Relaxed point defects in GaSe (P63/mmc)

Each is one defect in a periodic cell, named by the atoms that it adds and removes. Nearby atoms may have rearranged, and its site needn't be the most stable one. Unless it was free, the lattice is the bulk crystal's, which may come from another functional.

P in place of one Se atom (Ga64PSe63, charge -1), relaxed in r2SCAN+rVV10:
128
Lattice="15.0153 0 0 7.5076 13.0036 0 0 0 16.1148" pbc="T T T"
Se 1.88 1.084 1.66
Se 5.635 1.084 1.658
Se 9.392 1.083 1.658
Se 13.148 1.085 1.661
Se 3.759 4.333 1.656
Se 7.514 4.334 1.659
Se 11.269 4.333 1.656
Se 15.021 4.329 1.659
Se 5.637 7.584 1.659
Se 9.39 7.584 1.659
Se 13.145 7.582 1.658
Se 16.898 7.583 1.657
Se 7.514 10.836 1.656
Se 11.266 10.836 1.658
Se 15.021 10.835 1.661
Se 18.777 10.836 1.658
Ga 3.758 2.167 2.819
Ga 7.515 2.166 2.817
Ga 11.271 2.167 2.819
Ga 15.023 2.167 2.832
Ga 5.636 5.417 2.818
Ga 9.395 5.416 2.818
Ga 13.147 5.415 2.82
Ga 16.898 5.416 2.819
Ga 7.515 8.672 2.818
Ga 11.27 8.669 2.817
Ga 15.022 8.667 2.818
Ga 18.775 8.67 2.817
Ga 9.39 11.922 2.819
Ga 13.144 11.921 2.818
Ga 16.901 11.921 2.818
Ga 20.655 11.922 2.819
Ga 7.514 2.164 5.249
Ga 5.633 5.415 5.249
Ga 9.396 5.415 5.249
Ga 7.515 8.674 5.249
Ga 11.271 8.67 5.249
Ga 15.022 8.667 5.249
Ga 18.773 8.67 5.248
Ga 13.144 11.92 5.249
Ga 16.9 11.921 5.249
Ga 3.755 2.164 5.251
Ga 11.275 2.163 5.251
Ga 15.022 2.167 5.267
Ga 13.151 5.414 5.251
Ga 16.894 5.414 5.251
Ga 9.391 11.926 5.251
Ga 20.653 11.926 5.251
Se 1.885 1.082 6.42
Se 5.635 1.083 6.41
Se 9.391 1.083 6.409
Se 13.142 1.081 6.421
Se 3.757 4.332 6.411
Se 7.513 4.332 6.407
Se 11.269 4.332 6.41
Se 15.021 4.337 6.42
Se 5.636 7.585 6.406
Se 9.391 7.586 6.406
Se 13.145 7.584 6.41
Se 16.897 7.584 6.41
Se 7.513 10.838 6.411
Se 11.267 10.836 6.41
Se 15.021 10.835 6.407
Se 18.774 10.836 6.409
P 15.001 2.166 9.636
Se 3.744 2.171 9.72
Se 7.496 2.173 9.729
Se 11.247 2.167 9.722
Se 5.626 5.426 9.722
Se 9.367 5.422 9.724
Se 13.126 5.42 9.725
Se 16.886 5.42 9.722
Se 7.496 8.667 9.724
Se 11.245 8.668 9.729
Se 15.003 8.667 9.73
Se 18.76 8.669 9.729
Se 9.373 11.922 9.724
Se 13.123 11.925 9.731
Se 16.881 11.922 9.73
Se 20.629 11.919 9.722
Ga 1.725 1.168 10.801
Ga 13.263 1.163 10.801
Ga 15.007 4.174 10.799
Ga 5.599 1.099 10.878
Ga 9.387 1.096 10.879
Ga 3.735 4.331 10.867
Ga 7.494 4.339 10.883
Ga 11.258 4.329 10.869
Ga 5.62 7.588 10.884
Ga 9.368 7.585 10.884
Ga 13.123 7.564 10.878
Ga 16.881 7.565 10.879
Ga 11.227 10.847 10.877
Ga 15 10.837 10.881
Ga 18.773 10.845 10.88
Ga 7.492 10.852 10.868
Ga 1.857 1.091 13.238
Ga 13.13 1.088 13.237
Ga 15.003 4.327 13.235
Ga 5.6 1.094 13.309
Ga 9.383 1.094 13.31
Ga 3.729 4.332 13.303
Ga 7.493 4.335 13.315
Ga 11.26 4.329 13.304
Ga 5.617 7.586 13.316
Ga 9.372 7.587 13.316
Ga 13.125 7.568 13.308
Ga 16.879 7.567 13.309
Ga 11.231 10.846 13.307
Ga 15.002 10.837 13.313
Ga 18.77 10.847 13.31
Ga 7.495 10.851 13.303
Se 3.729 2.171 14.469
Se 7.492 2.164 14.467
Se 11.259 2.167 14.469
Se 15.001 2.169 14.455
Se 5.612 5.416 14.468
Se 9.378 5.416 14.466
Se 13.136 5.408 14.469
Se 16.871 5.408 14.471
Se 7.495 8.679 14.467
Se 11.255 8.674 14.465
Se 15.004 8.665 14.465
Se 18.751 8.674 14.466
Se 9.367 11.935 14.469
Se 13.121 11.924 14.465
Se 16.882 11.925 14.467
Se 20.638 11.934 14.469

P in place of one Se atom (Ga64PSe63, atomic moments summing to 0.6 μB), relaxed in r2SCAN+rVV10:
128
Lattice="15.0153 0 0 7.5076 13.0036 0 0 0 16.1148" pbc="T T T"
Se 1.878 1.084 1.65
Se 5.633 1.084 1.649
Se 13.147 1.085 1.648
Se 7.512 4.335 1.645
Se 15.02 4.331 1.648
Se 5.637 7.585 1.647
Se 9.388 7.585 1.645
Se 11.264 10.836 1.647
Se 15.02 10.835 1.646
Se 9.392 1.085 1.651
Se 3.756 4.333 1.653
Se 11.268 4.334 1.654
Se 13.143 7.583 1.651
Se 16.897 7.582 1.653
Se 7.513 10.836 1.651
Se 18.777 10.837 1.65
Ga 3.759 2.166 2.81
Ga 7.514 2.171 2.806
Ga 11.272 2.167 2.81
Ga 15.022 2.168 2.814
Ga 5.64 5.419 2.807
Ga 9.389 5.421 2.807
Ga 13.148 5.418 2.812
Ga 16.896 5.416 2.812
Ga 7.516 8.666 2.807
Ga 11.265 8.668 2.807
Ga 15.021 8.67 2.809
Ga 18.778 8.668 2.808
Ga 9.392 11.92 2.81
Ga 13.145 11.919 2.806
Ga 16.898 11.919 2.807
Ga 20.654 11.922 2.81
Ga 3.756 2.166 5.246
Ga 7.513 2.167 5.239
Ga 11.273 2.166 5.247
Ga 5.636 5.418 5.24
Ga 9.391 5.42 5.24
Ga 13.149 5.416 5.248
Ga 16.894 5.415 5.249
Ga 7.515 8.668 5.239
Ga 11.268 8.669 5.24
Ga 15.021 8.669 5.24
Ga 18.775 8.669 5.24
Ga 9.391 11.923 5.246
Ga 13.144 11.918 5.239
Ga 16.899 11.918 5.24
Ga 20.654 11.924 5.247
Ga 15.021 2.168 5.252
Se 1.877 1.085 6.412
Se 5.634 1.082 6.398
Se 9.39 1.083 6.397
Se 13.147 1.086 6.416
Se 3.758 4.333 6.401
Se 7.512 4.334 6.398
Se 11.265 4.334 6.401
Se 15.019 4.328 6.417
Se 5.635 7.585 6.398
Se 9.389 7.585 6.4
Se 13.143 7.585 6.401
Se 16.895 7.585 6.4
Se 7.512 10.835 6.401
Se 11.266 10.835 6.401
Se 15.019 10.836 6.4
Se 18.773 10.836 6.4
Se 3.742 2.17 9.709
Se 7.479 2.172 9.709
Se 11.218 2.167 9.712
Se 5.61 5.427 9.708
Se 9.349 5.424 9.709
Se 13.102 5.432 9.714
Se 16.872 5.432 9.708
Se 7.479 8.662 9.709
Se 11.228 8.668 9.708
Se 14.984 8.672 9.711
Se 18.742 8.667 9.706
Se 9.366 11.906 9.713
Se 13.111 11.922 9.714
Se 16.864 11.923 9.712
Se 20.608 11.906 9.71
P 14.984 2.168 9.783
Ga 1.778 1.125 10.779
Ga 13.177 1.122 10.784
Ga 14.987 4.254 10.785
Ga 5.601 1.087 10.87
Ga 9.351 1.087 10.87
Ga 3.724 4.336 10.853
Ga 7.476 4.336 10.873
Ga 11.229 4.335 10.858
Ga 5.597 7.589 10.875
Ga 9.353 7.588 10.876
Ga 13.104 7.587 10.869
Ga 16.861 7.586 10.866
Ga 7.477 10.837 10.855
Ga 11.23 10.833 10.87
Ga 14.985 10.838 10.869
Ga 18.738 10.832 10.868
Ga 1.858 1.078 13.241
Ga 13.092 1.077 13.245
Ga 14.985 4.352 13.245
Ga 5.608 1.082 13.299
Ga 9.344 1.084 13.3
Ga 3.727 4.341 13.286
Ga 7.476 4.334 13.305
Ga 11.226 4.342 13.291
Ga 5.597 7.585 13.306
Ga 9.355 7.59 13.307
Ga 13.104 7.595 13.298
Ga 16.864 7.591 13.297
Ga 7.476 10.828 13.288
Ga 11.235 10.83 13.298
Ga 14.983 10.837 13.302
Ga 18.734 10.831 13.298
Se 3.72 2.169 14.435
Se 11.236 2.17 14.439
Se 14.985 2.169 14.389
Se 13.116 5.419 14.441
Se 16.859 5.417 14.442
Se 9.354 11.926 14.436
Se 20.619 11.925 14.439
Se 7.477 2.169 14.469
Se 5.599 5.416 14.461
Se 9.356 5.42 14.46
Se 7.477 8.672 14.462
Se 11.234 8.672 14.47
Se 14.988 8.669 14.462
Se 18.738 8.67 14.466
Se 13.108 11.92 14.464
Se 16.863 11.92 14.461
